Relaxed surfaces of LaRu2SbN (Cmcm)

Miller indices refer to the conventional cell with roughly a = 4.1 Å, b = 11.8 Å, c = 7.5 Å. A slab's termination, or an adsorbate's site, needn't be the most stable one. Unless it was free, the lattice is the bulk crystal's, which may come from another functional.

A (112) slab (8 La, 8 N, 16 Ru and 8 Sb atoms), relaxed in r2SCAN:
40
Lattice="6.2572 0 0 2.671 10.7386 0 0 0 25.0474" pbc="T T F"
Sb 1.616 0.199 7.768
Ru 3.21 2.27 8.259
La 5.082 5.162 8.439
N 4.998 2.334 8.532
N 6.318 7.642 8.488
Ru 4.664 8.403 8.599
La 7.419 10.239 8.645
Ru 1.777 7.037 8.846
Sb 1.91 4.424 8.992
Ru 6.698 2.175 9.185
Ru 4.544 10.597 10.474
Sb 3.064 8.376 10.647
Ru 3.195 5.693 10.998
La 3.704 2.493 11.082
N 4.93 5.042 11.075
N 6.253 10.44 11.137
Ru 6.641 4.331 11.235
La 6.152 7.572 11.308
Sb 0.542 1.726 11.817
Ru 7.952 10.261 11.866
Sb 1.709 5.465 13.231
Ru 3.227 7.669 13.181
La 5.027 10.357 13.739
Ru 1.867 2.86 13.812
N 4.926 7.489 13.911
Ru 5.313 1.498 14.049
N 3.578 2.149 13.973
La 4.804 4.698 13.965
Sb 8.115 9.554 14.4
Ru 6.635 7.332 14.573
Ru 1.81 5.016 15.862
Sb 6.598 2.767 16.055
Ru 0.474 0.154 16.202
La 3.76 7.691 16.402
Ru 6.515 9.527 16.449
N 3.51 4.857 16.515
La 3.426 2.029 16.609
N 4.861 10.287 16.559
Ru 5.298 4.921 16.788
Sb 6.892 6.992 17.279

A (110) slab (6 La, 6 N, 12 Ru and 6 Sb atoms), relaxed in r2SCAN:
30
Lattice="6.2572 0 0 0 7.4565 0 0 0 26.8612" pbc="T T F"
La 5.895 5.592 8.09
Sb 1.996 1.864 8.335
Ru 3.292 4.116 9.165
Ru 3.292 7.069 9.165
N 5.026 3.747 9.573
N 5.026 7.438 9.573
Ru 0.486 0.395 10.1
Ru 0.486 3.333 10.1
Sb 1.723 5.592 10.65
La 3.751 1.864 11.206
La 4.811 5.592 11.747
Sb 0.559 1.864 12.339
Ru 1.872 4.103 12.864
Ru 1.872 7.082 12.864
N 3.586 0 13.431
N 3.586 3.728 13.431
Ru 5.301 0.375 13.997
Ru 5.301 3.353 13.997
Sb 0.357 5.592 14.522
La 2.362 1.864 15.115
La 3.421 5.592 15.655
Sb 5.449 1.864 16.211
Ru 0.429 4.123 16.761
Ru 0.429 7.062 16.761
N 2.146 0.019 17.288
N 2.146 3.71 17.288
Ru 3.88 0.387 17.696
Ru 3.88 3.341 17.696
Sb 5.176 5.592 18.526
La 1.277 1.864 18.772

A (111) slab (12 La, 12 N, 24 Ru and 12 Sb atoms), relaxed in r2SCAN with the first 22 atoms held:
60
Lattice="8.5037 0 0 -1.9654 12.3592 0 0 0 25.9319" pbc="T T F"
La 1.956 1.797 11.251
La 0.973 7.976 11.251
Ru -0.332 4.378 11.593
Ru -1.315 10.557 11.593
N 7.842 2.599 11.944
N 6.859 8.779 11.944
Ru 7.513 0.821 12.294
Ru 6.53 7 12.294
La 5.225 3.402 12.637
La 4.242 9.582 12.637
Ru 2.278 4.793 12.963
Ru 1.296 10.973 12.963
Sb 5.225 0.273 13.585
Sb 4.242 6.453 13.585
N 2.608 3.119 13.659
Sb -0.01 5.965 13.733
N 1.625 9.299 13.659
Sb -0.992 12.145 13.733
Ru 2.937 1.445 14.355
Ru 1.954 7.625 14.355
La -0.01 2.836 14.681
La -0.992 9.016 14.681
La 2.602 7.166 7.985
N 1.099 1.73 8.435
Ru 1.607 3.458 8.421
N 0.063 7.359 8.389
Ru 0.849 9.052 8.531
Ru 0.039 5.578 8.929
Ru 0.916 0.049 9.103
La 7.166 2.372 9.282
La 6.397 8.506 9.356
Ru 4.136 3.667 9.68
Ru 3.236 9.899 9.653
Sb 6.189 5.341 10.076
N 3.761 8.235 10.109
Sb 5.227 11.577 10.081
N 4.635 2.013 10.238
Sb 0.979 11.187 10.199
Sb 2.018 4.997 10.422
Ru 4.955 0.351 10.937
Ru 4.006 6.571 10.874
Ru 5.207 11.62 15.013
Ru 6.189 5.472 15.076
N 4.89 9.837 15.317
N 5.851 3.688 15.44
Ru 4.539 8.078 15.638
Ru 5.534 1.889 15.749
La 3.167 4.486 15.982
La 2.332 10.651 16.03
Ru 0.304 6.002 16.347
Ru -0.612 12.086 16.336
N -0.203 10.407 16.913
N 0.635 4.32 17.031
Sb 3.289 1.359 17.061
Sb 2.345 7.534 17.065
Sb 7.496 0.701 17.234
Ru 0.943 2.526 17.325
Sb 6.427 7.058 17.278
Ru 0.034 8.687 17.361
La 6.791 3.898 17.868

A (131) slab (16 La, 16 N, 32 Ru and 16 Sb atoms), relaxed in r2SCAN:
80
Lattice="8.5037 0 0 2.6075 15.986 0 0 0 26.2493" pbc="T T F"
N 8.163 0.132 8.422
Ru 3.988 2.59 8.536
Sb 8.36 5.282 8.603
Ru 9.382 10.437 8.665
Sb 5.169 13.451 8.739
Sb 3.606 5.187 8.823
La 5.819 0.253 8.853
La 2.676 8.332 8.951
N 3.162 1.117 9.228
Ru 6.142 3.639 9.232
N 8.603 8.891 9.223
Sb 9.311 13.041 9.195
Ru 3.179 11.709 9.294
La 0.674 2.082 9.354
Ru 2.854 14.697 9.365
La 6.351 10.342 9.535
Ru 5.979 5.934 9.9
Ru 8.344 7.38 10.24
Ru 5.498 15.609 10.296
N 6.676 2.342 10.403
N 3.744 10.357 10.35
Ru 1.652 5.154 10.705
Ru 7.095 13.166 10.689
La 3.948 2.693 11.419
La 9.526 10.628 11.551
N 1.319 3.67 11.73
Ru 4.19 5.972 11.709
Sb 6.21 7.855 11.696
N 6.835 11.679 11.742
Ru 9.777 13.995 11.717
Sb 3.252 15.783 11.727
Ru 3.928 9.141 11.766
Ru 6.903 1.18 11.853
Sb 1.923 7.444 12.008
La 4.221 12.611 12.03
Sb 7.518 15.482 11.96
La 7.245 4.549 12.117
Ru 0.996 2.225 12.833
Ru 6.552 10.212 12.834
N 4.572 4.836 13.131
N 10.129 12.803 13.118
Ru 8.149 7.427 13.415
Ru 5.201 15.414 13.417
La 7.456 13.09 14.132
La 1.976 5.028 14.219
Sb 4.274 10.195 14.241
Sb 7.183 2.157 14.289
Ru 5.191 0.473 14.396
Sb 2.946 1.856 14.522
Ru 4.924 3.644 14.533
N 7.866 5.96 14.507
Ru 2.27 8.498 14.484
Ru 2.008 11.667 14.54
N 4.879 13.969 14.519
Sb 8.491 9.784 14.553
La 5.176 7.012 14.698
La 10.754 14.946 14.831
Ru 4.546 12.485 15.544
Ru 7.607 4.473 15.56
N 8.025 15.297 15.847
N 2.454 7.282 15.899
Ru 0.7 2.03 15.953
Ru 6.357 10.259 16.01
Ru 8.723 11.705 16.35
La 8.351 7.298 16.714
Ru 3.344 2.943 16.885
La 5.524 15.558 16.895
N 0.428 0.536 17.022
Ru 3.019 5.931 16.956
N 6.098 8.748 17.026
Ru 8.56 14.001 17.017
Sb 5.391 4.598 17.055
La 3.522 9.307 17.298
La 6.275 1.4 17.397
Sb 2.592 12.453 17.427
Sb 1.028 4.189 17.51
Ru 5.319 7.202 17.584
Sb 6.341 12.357 17.646
Ru 10.714 15.049 17.713
N 3.931 1.521 17.827
